Relaxed structures from a DFT study of the reaction O-H* + O-TiCl3* → (O)2TiCl2* + HCl (later ligand exchange; following O-H* + TiCl4 → O-TiCl3* + HCl; the grafted Ti is bonded to one O and two OH of the surface) on hydroxylated α-Al2O3(0001), with 15.3 bridging OH per nm²

They can include metastable forms and reference structures, such as a clean host or a free molecule. Learned potentials proposed many of the starting structures, and made any amorphous part.

A slab (Al49Cl3H20O84Ti), relaxed in r2SCAN+rVV10 with the first 35 atoms held:
157
Lattice="12.5758 0 0 -6.2879 10.891 0 0 0 22.5" pbc="T T F"
Al 0.001 0 6
Al 8.085 1.556 6
Al 3.594 3.112 6
Al -0.897 4.668 6
Al 7.187 6.224 6
Al 2.696 7.78 6
Al -1.796 9.335 6
O 11.002 0.59 6.137
O 1.299 1.069 6.137
O 3.871 1.453 6.137
O 6.511 2.146 6.137
O 9.383 2.625 6.137
O -0.621 3.009 6.137
O 2.019 3.702 6.137
O 4.892 4.181 6.137
O 7.464 4.565 6.137
O -2.472 5.258 6.137
O 0.401 5.737 6.137
O 2.972 6.121 6.137
O 5.612 6.814 6.137
O -4.091 7.293 6.137
O -1.519 7.677 6.137
O 1.121 8.369 6.137
O 3.994 8.848 6.137
O 6.565 9.233 6.137
O -3.37 9.925 6.137
O -0.498 10.404 6.137
O 2.074 10.789 6.137
Al 5.391 1.038 7.002
Al 0.899 2.594 7.002
Al 8.984 4.149 7.002
Al 4.492 5.705 7.002
Al 0.001 7.261 7.002
Al -4.491 8.817 7.002
Al 3.594 10.373 7.002
Al 2.695 0.517 7.281
Al 10.78 2.074 7.282
Al 6.291 3.63 7.28
Al 1.796 5.187 7.277
Al -2.696 6.742 7.281
Al 5.393 8.299 7.28
Al 0.9 9.857 7.28
O 4.279 0.066 8.283
O 6.789 0.559 8.282
O 9.599 0.934 8.279
O -0.215 1.624 8.283
O 2.298 2.116 8.275
O 5.109 2.49 8.279
O 7.869 3.174 8.283
O 10.383 3.665 8.279
O 0.611 4.049 8.283
O 3.377 4.733 8.278
O 5.888 5.223 8.277
O 8.699 5.596 8.278
O -1.115 6.291 8.28
O 1.399 6.786 8.279
O 4.207 7.155 8.274
O 6.972 7.844 8.274
O -3.091 8.337 8.276
O -0.284 8.714 8.282
O 2.477 9.403 8.279
O 4.994 9.898 8.277
O -4.773 10.268 8.275
Al 3.599 3.107 9.136
Al 2.7 7.786 9.142
Al 8.089 1.555 9.158
Al -0.911 4.665 9.156
Al 7.189 6.222 9.152
Al -1.803 9.336 9.154
Al -6.281 10.889 9.158
Al 5.392 1.032 9.619
Al 0.892 2.582 9.61
Al 8.975 4.145 9.621
Al 4.504 5.707 9.603
Al -0.011 7.281 9.6
Al -4.493 8.816 9.61
Al 3.603 10.382 9.614
O 2.97 6.343 10.446
O 5.803 6.706 10.449
O 3.82 8.741 10.45
O 8.367 0.125 10.462
O 11.191 0.487 10.47
O 1.118 0.956 10.458
O 3.864 1.673 10.458
O 6.691 2.031 10.477
O 9.202 2.521 10.478
O -0.596 3.246 10.492
O 2.199 3.603 10.451
O 4.688 4.078 10.478
O 7.448 4.781 10.463
O -2.282 5.133 10.463
O 0.205 5.654 10.461
O 8.294 7.179 10.451
O -1.524 7.897 10.467
O 1.309 8.25 10.48
O 6.57 9.458 10.46
O -3.181 9.811 10.461
O -0.672 10.287 10.48
Al 1.78 5.206 11.259
Al 2.698 0.502 11.406
Al 10.792 2.08 11.417
Al 6.283 3.626 11.412
Al -2.726 6.721 11.373
Al 5.417 8.303 11.402
Al 0.923 9.857 11.383
Al 12.559 0.018 11.733
Al 8.066 1.58 11.734
Al 3.567 3.107 11.696
Al 7.143 6.236 11.726
Al 2.747 7.817 11.715
Al -1.811 9.337 11.722
Al -0.886 4.694 11.753
O 2.412 2.014 12.538
O 8.672 5.74 12.549
O 4.258 7.322 12.515
O 6.937 0.425 12.608
O 9.605 1.113 12.581
O -0.413 1.536 12.632
O 5.084 2.67 12.577
O 7.644 3.094 12.633
O -1.993 3.559 12.632
O 3.132 4.682 12.621
O 5.988 5.12 12.587
O -1.416 6.189 12.6
O 6.779 7.767 12.613
O -2.969 8.223 12.578
H 7.541 8.369 12.641
O -0.261 8.805 12.613
O 2.281 9.321 12.604
O 5.132 9.784 12.588
O -4.764 10.44 12.573
O -2.211 10.853 12.623
H 4.81 0.596 12.674
H 0.357 2.122 12.691
H 8.375 3.733 12.673
O 0.69 4.403 12.679
H 3.916 5.269 12.697
O 1.641 6.69 12.667
H 3.03 9.938 12.668
H 0.842 7.235 12.769
H -0.849 6.918 12.859
H 7.311 0.171 13.456
H 9.774 1.345 13.495
H 2.528 1.911 13.488
H 5.234 2.857 13.505
H -1.633 3.315 13.489
H 6.249 4.918 13.488
H 8.891 5.919 13.464
H 4.347 7.291 13.474
H -2.737 8.001 13.482
H -0.146 9.16 13.499
H 5.416 9.5 13.46
H -4.595 10.664 13.489
Ti 1.651 5.034 14.112
Cl 3.47 6.049 15.211
Cl 1.766 3.125 15.335
Cl 0.084 6.125 15.3

A slab (Al49Cl3H20O84Ti), relaxed in r2SCAN+rVV10 with the first 35 atoms held:
157
Lattice="12.5758 0 0 -6.2879 10.891 0 0 0 22.5" pbc="T T F"
Al 0.001 0 6
Al 8.085 1.556 6
Al 3.594 3.112 6
Al -0.897 4.668 6
Al 7.187 6.224 6
Al 2.696 7.78 6
Al -1.796 9.335 6
O 11.002 0.59 6.137
O 1.299 1.069 6.137
O 3.871 1.453 6.137
O 6.511 2.146 6.137
O 9.383 2.625 6.137
O -0.621 3.009 6.137
O 2.019 3.702 6.137
O 4.892 4.181 6.137
O 7.464 4.565 6.137
O -2.472 5.258 6.137
O 0.401 5.737 6.137
O 2.972 6.121 6.137
O 5.612 6.814 6.137
O -4.091 7.293 6.137
O -1.519 7.677 6.137
O 1.121 8.369 6.137
O 3.994 8.848 6.137
O 6.565 9.233 6.137
O -3.37 9.925 6.137
O -0.498 10.404 6.137
O 2.074 10.789 6.137
Al 5.391 1.038 7.002
Al 0.899 2.594 7.002
Al 8.984 4.149 7.002
Al 4.492 5.705 7.002
Al 0.001 7.261 7.002
Al -4.491 8.817 7.002
Al 3.594 10.373 7.002
Al 2.695 0.516 7.282
Al 10.778 2.073 7.282
Al 6.291 3.629 7.28
Al 1.797 5.19 7.277
Al -2.695 6.744 7.28
Al 5.392 8.299 7.28
Al 0.899 9.856 7.282
O 4.274 0.069 8.285
O 6.786 0.56 8.281
O 9.597 0.933 8.28
O -0.216 1.623 8.285
O 2.295 2.116 8.281
O 5.106 2.489 8.281
O 7.871 3.174 8.283
O 10.387 3.664 8.28
O 0.613 4.045 8.282
O 3.378 4.731 8.277
O 5.892 5.222 8.276
O 8.703 5.596 8.277
O -1.114 6.291 8.277
O 1.4 6.785 8.277
O 4.211 7.155 8.272
O 6.973 7.843 8.276
O -3.093 8.341 8.275
O -0.285 8.716 8.28
O 2.475 9.403 8.278
O 4.992 9.895 8.275
O -4.777 10.27 8.278
Al 3.598 3.11 9.139
Al -0.904 4.669 9.144
Al 2.701 7.789 9.15
Al 8.086 1.551 9.16
Al 7.195 6.221 9.152
Al -1.801 9.336 9.159
Al 6.286 10.886 9.154
Al 5.388 1.035 9.621
Al 0.892 2.581 9.605
Al 8.981 4.141 9.619
Al 4.511 5.708 9.596
Al -0.009 7.282 9.606
Al -4.494 8.814 9.612
Al 3.588 10.374 9.619
O 2.98 6.347 10.43
O 5.811 6.696 10.445
O 8.356 0.121 10.468
O 11.184 0.477 10.471
O 1.103 0.959 10.47
O 3.853 1.683 10.47
O 6.69 2.035 10.474
O 9.206 2.518 10.479
O -0.594 3.232 10.5
O 2.198 3.607 10.462
O 4.697 4.078 10.474
O 7.461 4.781 10.465
O -2.278 5.134 10.458
O 0.215 5.639 10.452
O 8.305 7.181 10.458
O -1.528 7.905 10.454
O 1.306 8.247 10.476
O 3.803 8.738 10.453
O 6.558 9.447 10.458
O -3.192 9.814 10.467
O -0.687 10.297 10.475
Al 1.813 5.233 11.256
Al 2.678 0.51 11.396
Al 10.79 2.067 11.42
Al 6.294 3.625 11.409
Al -2.694 6.741 11.382
Al 5.391 8.276 11.388
Al 0.9 9.851 11.407
Al 8.065 1.573 11.738
Al 3.583 3.124 11.703
Al -0.907 4.693 11.718
Al 7.171 6.236 11.723
Al 2.679 7.797 11.742
Al -1.822 9.363 11.739
Al 6.244 10.86 11.725
O 4.236 7.302 12.493
O 4.038 0.006 12.618
O 6.928 0.443 12.604
O 9.605 1.11 12.578
O 2.35 2.075 12.568
O 5.089 2.659 12.58
O 7.653 3.095 12.631
O -1.979 3.556 12.629
O 3.187 4.677 12.631
O 6.016 5.117 12.588
H 3.963 5.277 12.625
O 8.713 5.752 12.556
O -1.319 6.214 12.573
O 6.771 7.754 12.613
O -2.947 8.222 12.605
O -0.277 8.862 12.564
O 2.262 9.308 12.629
O 5.111 9.744 12.589
O -4.775 10.447 12.565
H 4.786 0.624 12.673
O -0.452 1.462 12.668
H 1.047 3.448 12.746
H 8.388 3.73 12.669
O 0.707 4.356 12.654
O 1.628 6.601 12.657
H -0.619 6.88 12.655
H 7.526 8.363 12.651
H 3.025 9.908 12.68
H 0.398 1.899 12.789
H 4.365 7.333 13.446
H 7.248 0.177 13.469
H 9.778 1.313 13.497
H 2.556 1.963 13.506
H 5.23 2.872 13.503
H -1.649 3.334 13.503
H 6.294 4.9 13.48
H 8.896 5.966 13.472
H -2.603 7.957 13.462
H -0.072 8.97 13.494
H 5.404 9.466 13.459
H -4.58 10.604 13.489
Ti 1.753 5.53 14.123
Cl 1.85 3.454 15.24
Cl 3.499 6.4 15.287
Cl 0.093 6.386 15.356

A slab (Al49Cl3H20O84Ti), relaxed in r2SCAN+rVV10 with the first 35 atoms held:
157
Lattice="12.5758 0 0 -6.2879 10.891 0 0 0 22.5" pbc="T T F"
Al 0.001 0 6
Al 8.085 1.556 6
Al 3.594 3.112 6
Al -0.897 4.668 6
Al 7.187 6.224 6
Al 2.696 7.78 6
Al -1.796 9.335 6
O 11.002 0.59 6.137
O 1.299 1.069 6.137
O 3.871 1.453 6.137
O 6.511 2.146 6.137
O 9.383 2.625 6.137
O -0.621 3.009 6.137
O 2.019 3.702 6.137
O 4.892 4.181 6.137
O 7.464 4.565 6.137
O -2.472 5.258 6.137
O 0.401 5.737 6.137
O 2.972 6.121 6.137
O 5.612 6.814 6.137
O -4.091 7.293 6.137
O -1.519 7.677 6.137
O 1.121 8.369 6.137
O 3.994 8.848 6.137
O 6.565 9.233 6.137
O -3.37 9.925 6.137
O -0.498 10.404 6.137
O 2.074 10.788 6.137
Al 5.39 1.038 7.002
Al 0.899 2.594 7.002
Al 8.984 4.149 7.002
Al 4.492 5.705 7.002
Al 0.001 7.261 7.002
Al -4.49 8.817 7.002
Al 3.594 10.373 7.002
Al 2.694 0.517 7.281
Al 10.779 2.074 7.282
Al 6.291 3.63 7.281
Al 1.795 5.187 7.278
Al -2.696 6.742 7.281
Al 5.393 8.3 7.281
Al 0.899 9.857 7.281
O 4.279 0.066 8.284
O 6.789 0.558 8.282
O 9.598 0.934 8.279
O -0.215 1.625 8.284
O 2.298 2.116 8.275
O 5.109 2.49 8.279
O 7.869 3.174 8.283
O 10.383 3.665 8.28
O 0.611 4.049 8.283
O 3.377 4.733 8.278
O 5.888 5.223 8.278
O 8.699 5.596 8.278
O -1.115 6.291 8.281
O 1.398 6.786 8.279
O 4.207 7.155 8.274
O 6.971 7.845 8.275
O -3.091 8.337 8.276
O -0.284 8.714 8.283
O 2.477 9.403 8.279
O 4.994 9.898 8.277
O -4.773 10.268 8.275
Al 3.599 3.107 9.136
Al 2.699 7.786 9.142
Al 8.089 1.555 9.158
Al -0.911 4.665 9.156
Al 7.188 6.222 9.152
Al -1.803 9.336 9.154
Al -6.282 10.889 9.158
Al 5.392 1.032 9.619
Al 0.891 2.582 9.611
Al 8.975 4.145 9.622
Al 4.504 5.707 9.604
Al -0.012 7.281 9.601
Al -4.494 8.816 9.611
Al 3.602 10.382 9.615
O 2.97 6.343 10.447
O 5.802 6.705 10.449
O 3.82 8.741 10.45
O 8.366 0.125 10.462
O 11.191 0.487 10.471
O 1.117 0.956 10.458
O 3.864 1.673 10.458
O 6.69 2.031 10.477
O 9.202 2.521 10.478
O -0.597 3.245 10.492
O 2.199 3.603 10.451
O 4.687 4.078 10.479
O 7.447 4.781 10.464
O -2.282 5.133 10.463
O 0.204 5.654 10.462
O 8.294 7.179 10.451
O -1.524 7.897 10.468
O 1.308 8.25 10.48
O 6.569 9.458 10.461
O -3.181 9.811 10.461
O -0.673 10.287 10.48
Al 1.78 5.206 11.259
Al 2.697 0.502 11.406
Al 10.792 2.08 11.417
Al 6.283 3.626 11.413
Al -2.726 6.722 11.374
Al 5.416 8.303 11.402
Al 0.922 9.857 11.383
Al 12.559 0.017 11.733
Al 8.066 1.58 11.735
Al 3.568 3.107 11.696
Al 7.143 6.236 11.726
Al 2.746 7.817 11.715
Al -1.811 9.336 11.722
Al -0.886 4.694 11.753
O 2.412 2.014 12.539
O 8.672 5.741 12.55
O 4.257 7.322 12.515
O 6.937 0.425 12.608
O 9.605 1.113 12.582
O -0.413 1.535 12.632
O 5.084 2.671 12.578
O 7.643 3.094 12.633
O -1.993 3.559 12.632
O 3.131 4.682 12.621
O 5.987 5.12 12.587
O -1.416 6.189 12.6
O 6.779 7.767 12.614
O -2.969 8.223 12.578
H 7.54 8.37 12.641
O -0.261 8.806 12.613
O 2.281 9.321 12.604
O 5.132 9.784 12.589
O -4.764 10.439 12.573
O -2.211 10.853 12.623
H 4.809 0.597 12.675
H 0.357 2.122 12.692
H 8.375 3.732 12.674
O 0.69 4.403 12.68
H 3.915 5.269 12.697
O 1.64 6.69 12.667
H 3.03 9.938 12.668
H 0.84 7.234 12.767
H -0.851 6.916 12.864
H 7.312 0.172 13.456
H 9.775 1.343 13.495
H 2.529 1.91 13.489
H 5.234 2.857 13.505
H -1.635 3.316 13.491
H 6.247 4.919 13.489
H 8.892 5.918 13.464
H 4.346 7.29 13.474
H -2.739 8.002 13.482
H -0.146 9.162 13.499
H 5.416 9.5 13.46
H -4.596 10.664 13.489
Ti 1.651 5.034 14.112
Cl 3.47 6.05 15.21
Cl 1.769 3.126 15.336
Cl 0.083 6.124 15.3

A slab (Al49Cl3H20O84Ti), relaxed in r2SCAN+rVV10 with the first 35 atoms held:
157
Lattice="12.5758 0 0 -6.2879 10.891 0 0 0 22.5" pbc="T T F"
Al 0.001 0 6
Al 8.085 1.556 6
Al 3.594 3.112 6
Al -0.897 4.668 6
Al 7.187 6.224 6
Al 2.696 7.78 6
Al -1.796 9.335 6
O 11.002 0.59 6.137
O 1.299 1.069 6.137
O 3.871 1.453 6.137
O 6.511 2.146 6.137
O 9.383 2.625 6.137
O -0.621 3.009 6.137
O 2.019 3.702 6.137
O 4.892 4.181 6.137
O 7.464 4.565 6.137
O -2.472 5.258 6.137
O 0.401 5.737 6.137
O 2.972 6.121 6.137
O 5.612 6.814 6.137
O -4.091 7.293 6.137
O -1.519 7.677 6.137
O 1.121 8.369 6.137
O 3.994 8.848 6.137
O 6.565 9.233 6.137
O -3.37 9.925 6.137
O -0.498 10.404 6.137
O 2.074 10.789 6.137
Al 5.391 1.038 7.002
Al 0.899 2.594 7.002
Al 8.984 4.149 7.002
Al 4.492 5.705 7.002
Al 0.001 7.261 7.002
Al -4.491 8.817 7.002
Al 3.594 10.373 7.002
Al 2.695 0.516 7.281
Al 10.779 2.073 7.282
Al 6.291 3.63 7.281
Al 1.796 5.187 7.276
Al -2.696 6.744 7.281
Al 5.392 8.299 7.282
Al 0.899 9.857 7.281
O 4.277 0.068 8.28
O 6.79 0.562 8.28
O 9.599 0.934 8.279
O -0.215 1.62 8.283
O 2.297 2.115 8.276
O 5.109 2.492 8.279
O 7.871 3.177 8.284
O 10.384 3.667 8.28
O 0.613 4.044 8.278
O 3.377 4.732 8.279
O 5.89 5.223 8.28
O 8.701 5.598 8.281
O -1.117 6.291 8.277
O 1.398 6.785 8.277
O 4.207 7.154 8.276
O 6.973 7.842 8.278
O -3.092 8.338 8.275
O -0.286 8.714 8.28
O 2.476 9.404 8.279
O 4.992 9.894 8.278
O -4.775 10.266 8.276
Al 3.599 3.107 9.136
Al -0.906 4.667 9.142
Al 2.697 7.787 9.148
Al 8.089 1.556 9.158
Al 7.191 6.223 9.154
Al -1.803 9.339 9.155
Al 6.291 10.883 9.157
Al 5.394 1.037 9.618
Al 0.894 2.573 9.606
Al 8.98 4.149 9.622
Al 4.502 5.709 9.604
Al -0.014 7.282 9.601
Al -4.491 8.814 9.616
Al 3.595 10.377 9.617
O 0.204 5.634 10.438
O 2.966 6.34 10.447
O 8.364 0.13 10.463
O 11.189 0.478 10.47
O 1.116 0.95 10.458
O 3.865 1.677 10.456
O 6.693 2.041 10.475
O 9.207 2.525 10.479
O -0.601 3.231 10.482
O 2.198 3.599 10.452
O 4.687 4.082 10.483
O 7.458 4.787 10.471
O -2.28 5.138 10.473
O 5.802 6.703 10.454
O 8.305 7.181 10.467
O -1.526 7.9 10.462
O 1.304 8.253 10.474
O 3.807 8.737 10.456
O 6.564 9.449 10.465
O -3.182 9.809 10.464
O -0.676 10.297 10.466
Al 1.778 5.203 11.247
Al 2.699 0.5 11.403
Al 10.791 2.066 11.413
Al 6.286 3.633 11.415
Al -2.695 6.735 11.399
Al 5.393 8.291 11.405
Al 0.912 9.869 11.396
Al 12.557 0.003 11.731
Al 8.07 1.589 11.735
Al 3.569 3.107 11.698
Al -0.886 4.66 11.72
Al 7.159 6.243 11.722
Al 2.695 7.813 11.729
Al -1.796 9.343 11.727
O 2.411 2.012 12.536
O -1.274 6.219 12.529
O 4.217 7.308 12.522
O 6.937 0.457 12.607
O 9.609 1.113 12.58
O -0.41 1.525 12.63
O 5.086 2.681 12.579
O 7.651 3.104 12.635
O -1.983 3.55 12.643
O 3.127 4.683 12.635
O 6.004 5.128 12.591
O 8.691 5.768 12.592
O 1.553 6.657 12.629
H 0.646 7.029 12.627
O 6.766 7.762 12.621
O -2.941 8.222 12.603
H 7.507 8.389 12.648
O -0.245 8.875 12.574
O 2.276 9.328 12.613
O 5.124 9.774 12.592
O -4.765 10.43 12.575
O -2.218 10.862 12.62
H 4.81 0.597 12.673
H 0.367 2.105 12.679
H 8.384 3.74 12.688
O 0.682 4.353 12.672
H 3.897 5.29 12.703
H 3.039 9.929 12.665
H 7.291 0.191 13.459
H 9.774 1.343 13.494
H 2.547 1.898 13.482
H 5.238 2.85 13.509
H -1.591 3.272 13.476
H 6.281 4.906 13.483
H 8.763 6.062 13.501
H -1.311 6.196 13.492
H 4.302 7.324 13.482
H -2.658 8.061 13.504
H -0.097 9.121 13.488
H 5.409 9.496 13.465
H -4.598 10.666 13.488
Ti 1.621 5.012 14.087
Cl 3.288 6.205 15.223
Cl 1.89 3.133 15.333
Cl -0.099 5.922 15.304

A slab (Al49Cl2H19O84Ti), relaxed in r2SCAN+rVV10 with the first 35 atoms held:
155
Lattice="12.5758 0 0 -6.2879 10.891 0 0 0 22.5" pbc="T T F"
Al 0.001 0 6
Al 8.085 1.556 6
Al 3.594 3.112 6
Al -0.897 4.668 6
Al 7.187 6.224 6
Al 2.696 7.78 6
Al -1.796 9.335 6
O 11.002 0.59 6.137
O 1.299 1.069 6.137
O 3.871 1.453 6.137
O 6.511 2.146 6.137
O 9.383 2.625 6.137
O -0.621 3.009 6.137
O 2.019 3.702 6.137
O 4.892 4.181 6.137
O 7.464 4.565 6.137
O -2.472 5.258 6.137
O 0.401 5.737 6.137
O 2.972 6.121 6.137
O 5.612 6.814 6.137
O -4.091 7.293 6.137
O -1.519 7.677 6.137
O 1.121 8.369 6.137
O 3.994 8.848 6.137
O 6.565 9.233 6.137
O -3.37 9.925 6.137
O -0.498 10.404 6.137
O 2.074 10.789 6.137
Al 5.391 1.038 7.002
Al 0.899 2.594 7.002
Al 8.984 4.149 7.002
Al 4.492 5.705 7.002
Al 0.001 7.261 7.002
Al -4.491 8.817 7.002
Al 3.594 10.373 7.002
Al 2.695 0.517 7.283
Al 10.778 2.072 7.282
Al 6.29 3.629 7.281
Al 1.797 5.186 7.274
Al -2.695 6.745 7.282
Al 5.393 8.3 7.279
Al 0.898 9.858 7.281
O 4.275 0.07 8.283
O 6.786 0.563 8.28
O 9.595 0.935 8.279
O -0.218 1.618 8.284
O 2.294 2.113 8.276
O 5.107 2.493 8.28
O 7.867 3.178 8.284
O 10.38 3.666 8.283
O 0.607 4.043 8.279
O 3.377 4.729 8.278
O 5.894 5.225 8.279
O 8.704 5.598 8.281
O -1.114 6.288 8.285
O 1.398 6.78 8.281
O 4.213 7.158 8.265
O 6.976 7.844 8.277
O -3.088 8.34 8.275
O -0.285 8.712 8.28
O 2.475 9.406 8.275
O 4.991 9.895 8.275
O -4.774 10.267 8.278
Al 3.598 3.101 9.147
Al -0.909 4.66 9.146
Al 2.704 7.796 9.14
Al 8.082 1.555 9.159
Al 7.199 6.228 9.151
Al -1.8 9.34 9.157
Al 6.288 10.878 9.162
Al 5.384 1.041 9.625
Al 0.878 2.563 9.604
Al 8.973 4.147 9.623
Al 4.524 5.71 9.59
Al -0.012 7.277 9.604
Al -4.488 8.822 9.617
Al 3.59 10.38 9.617
O 2.176 3.592 10.44
O 2.996 6.361 10.408
O 8.354 0.127 10.46
O 11.184 0.474 10.468
O 1.109 0.953 10.467
O 3.859 1.691 10.469
O 6.677 2.047 10.482
O 9.19 2.519 10.473
O -0.618 3.222 10.488
O 4.675 4.092 10.481
O 7.457 4.791 10.472
O -2.283 5.143 10.478
O 0.208 5.609 10.461
O 5.809 6.708 10.452
O 8.318 7.185 10.461
O -1.52 7.896 10.467
O 1.311 8.243 10.469
O 3.808 8.745 10.452
O 6.565 9.452 10.462
O -3.178 9.814 10.468
O -0.676 10.295 10.467
Al 1.838 5.226 11.148
Al 2.699 0.515 11.409
Al 10.766 2.046 11.409
Al 6.266 3.647 11.422
Al -2.688 6.746 11.407
Al 5.393 8.293 11.409
Al 0.917 9.855 11.394
Al 8.045 1.589 11.737
Al 3.541 3.163 11.735
Al -0.935 4.636 11.73
Al 7.181 6.256 11.713
Al 2.726 7.797 11.73
Al -1.791 9.354 11.729
Al 6.263 10.889 11.741
O 6.923 0.445 12.604
O 9.581 1.091 12.572
O -0.442 1.514 12.637
O 2.401 2.014 12.564
O 5.062 2.721 12.601
O 7.631 3.109 12.637
O 10.505 3.528 12.618
O 3.002 4.702 12.587
O 6.005 5.168 12.586
O 8.7 5.778 12.593
O -1.275 6.203 12.555
O 1.535 6.607 12.559
H 0.648 7.023 12.603
O 4.231 7.354 12.584
O 6.79 7.775 12.603
O -2.932 8.23 12.605
H 7.522 8.412 12.625
O -0.243 8.86 12.568
O 2.273 9.302 12.61
O 5.111 9.766 12.582
O -4.765 10.432 12.575
O -2.216 10.871 12.625
H 4.813 0.605 12.682
H 0.323 2.107 12.701
H 8.381 3.725 12.687
H 4.469 6.42 12.683
H 3.036 9.902 12.679
O 0.473 4.222 12.846
H 7.268 0.187 13.462
H 9.762 1.309 13.487
H 2.621 1.875 13.491
H 5.192 2.923 13.528
H -1.679 3.264 13.455
H 6.274 4.941 13.479
H 8.765 6.083 13.498
H -1.246 6.241 13.515
H -2.661 8.079 13.512
H -0.075 9.074 13.488
H 5.335 9.424 13.451
H -4.603 10.657 13.492
Ti 1.682 4.934 13.852
Cl 0.516 6.323 15.328
Cl 2.49 3.46 15.408

A slab (Al49Cl2H19O84Ti), relaxed in r2SCAN+rVV10 with the first 35 atoms held:
155
Lattice="12.5758 0 0 -6.2879 10.891 0 0 0 22.5" pbc="T T F"
Al 0.001 0 6
Al 8.085 1.556 6
Al 3.594 3.112 6
Al -0.897 4.668 6
Al 7.187 6.224 6
Al 2.696 7.78 6
Al -1.796 9.335 6
O 11.002 0.59 6.137
O 1.299 1.069 6.137
O 3.871 1.453 6.137
O 6.511 2.146 6.137
O 9.383 2.625 6.137
O -0.621 3.009 6.137
O 2.019 3.702 6.137
O 4.892 4.181 6.137
O 7.464 4.565 6.137
O -2.472 5.258 6.137
O 0.401 5.737 6.137
O 2.972 6.121 6.137
O 5.612 6.814 6.137
O -4.091 7.293 6.137
O -1.519 7.677 6.137
O 1.121 8.369 6.137
O 3.994 8.848 6.137
O 6.565 9.233 6.137
O -3.37 9.925 6.137
O -0.498 10.404 6.137
O 2.074 10.789 6.137
Al 5.391 1.038 7.002
Al 0.899 2.594 7.002
Al 8.984 4.149 7.002
Al 4.492 5.705 7.002
Al 0.001 7.261 7.002
Al -4.491 8.817 7.002
Al 3.594 10.373 7.002
Al 2.695 0.516 7.279
Al 10.777 2.074 7.281
Al 6.292 3.63 7.281
Al 1.795 5.189 7.276
Al -2.695 6.744 7.281
Al 5.391 8.299 7.283
Al 0.9 9.857 7.282
O 4.277 0.067 8.28
O 6.79 0.561 8.281
O 9.598 0.934 8.28
O -0.216 1.619 8.283
O 2.297 2.11 8.269
O 5.11 2.489 8.276
O 7.87 3.177 8.283
O 10.383 3.666 8.276
O 0.612 4.046 8.28
O 3.374 4.733 8.282
O 5.89 5.225 8.278
O 8.7 5.599 8.278
O -1.113 6.291 8.278
O 1.402 6.788 8.28
O 4.206 7.155 8.281
O 6.97 7.844 8.277
O -3.093 8.34 8.274
O -0.282 8.716 8.28
O 2.476 9.405 8.284
O 4.99 9.894 8.28
O -4.777 10.267 8.277
Al 3.6 3.1 9.131
Al -0.91 4.666 9.149
Al 8.09 1.557 9.16
Al 7.191 6.223 9.154
Al 2.698 7.792 9.16
Al -1.801 9.338 9.155
Al 6.287 10.881 9.158
Al 5.397 1.034 9.616
Al 0.881 2.569 9.597
Al 8.98 4.15 9.62
Al 4.506 5.709 9.603
Al -0.008 7.288 9.603
Al -4.495 8.817 9.613
Al 3.593 10.379 9.623
O 2.203 3.563 10.432
O 0.222 5.65 10.449
O 8.361 0.128 10.469
O 11.188 0.486 10.474
O 1.116 0.958 10.464
O 3.87 1.672 10.46
O 6.693 2.04 10.474
O 9.206 2.526 10.477
O -0.601 3.243 10.479
O 4.694 4.075 10.466
O 7.456 4.789 10.464
O -2.275 5.141 10.458
O 2.962 6.347 10.458
O 5.799 6.705 10.458
O 8.299 7.185 10.459
O -1.526 7.908 10.452
O 1.306 8.251 10.487
O 3.804 8.739 10.471
O 6.562 9.455 10.462
O -3.187 9.814 10.464
O -0.681 10.297 10.471
Al 1.798 5.157 11.195
Al 2.694 0.508 11.393
Al 10.794 2.087 11.418
Al 6.29 3.634 11.408
Al -2.697 6.738 11.377
Al 5.395 8.297 11.399
Al 0.903 9.862 11.403
Al 12.553 0.016 11.732
Al 8.069 1.586 11.735
Al 3.579 3.104 11.696
Al -0.882 4.701 11.74
Al 7.166 6.244 11.728
Al -1.817 9.354 11.73
Al 2.675 7.809 11.763
O 3.136 4.69 12.538
O 4.229 7.313 12.545
O 6.928 0.456 12.603
O 9.611 1.124 12.583
O -0.409 1.539 12.633
O 2.433 2.021 12.599
O 5.092 2.684 12.587
O 7.654 3.107 12.629
O -1.991 3.578 12.628
O 0.698 4.339 12.63
O 6.008 5.128 12.586
H 3.906 5.293 12.606
O 8.708 5.758 12.554
O -1.326 6.239 12.568
H -0.635 6.916 12.641
O 6.768 7.765 12.621
O -2.954 8.226 12.596
O -0.272 8.867 12.565
O 2.272 9.34 12.627
O 5.132 9.779 12.599
O -4.765 10.44 12.566
O -2.223 10.881 12.623
H 4.823 0.597 12.662
H 0.361 2.127 12.686
H 8.389 3.742 12.665
H 7.524 8.375 12.654
H 3.027 9.951 12.662
O 1.629 6.713 12.791
H 7.262 0.191 13.463
H 9.772 1.361 13.496
H 2.789 1.759 13.452
H 5.224 2.932 13.503
H -1.64 3.354 13.494
H 6.272 4.908 13.483
H 8.909 5.948 13.471
H 4.391 7.398 13.485
H -2.617 7.953 13.453
H -0.083 9.028 13.49
H 5.452 9.505 13.461
H -4.59 10.644 13.484
Ti 1.561 5.343 13.879
Cl 3.288 5.031 15.402
Cl -0.044 5.697 15.433
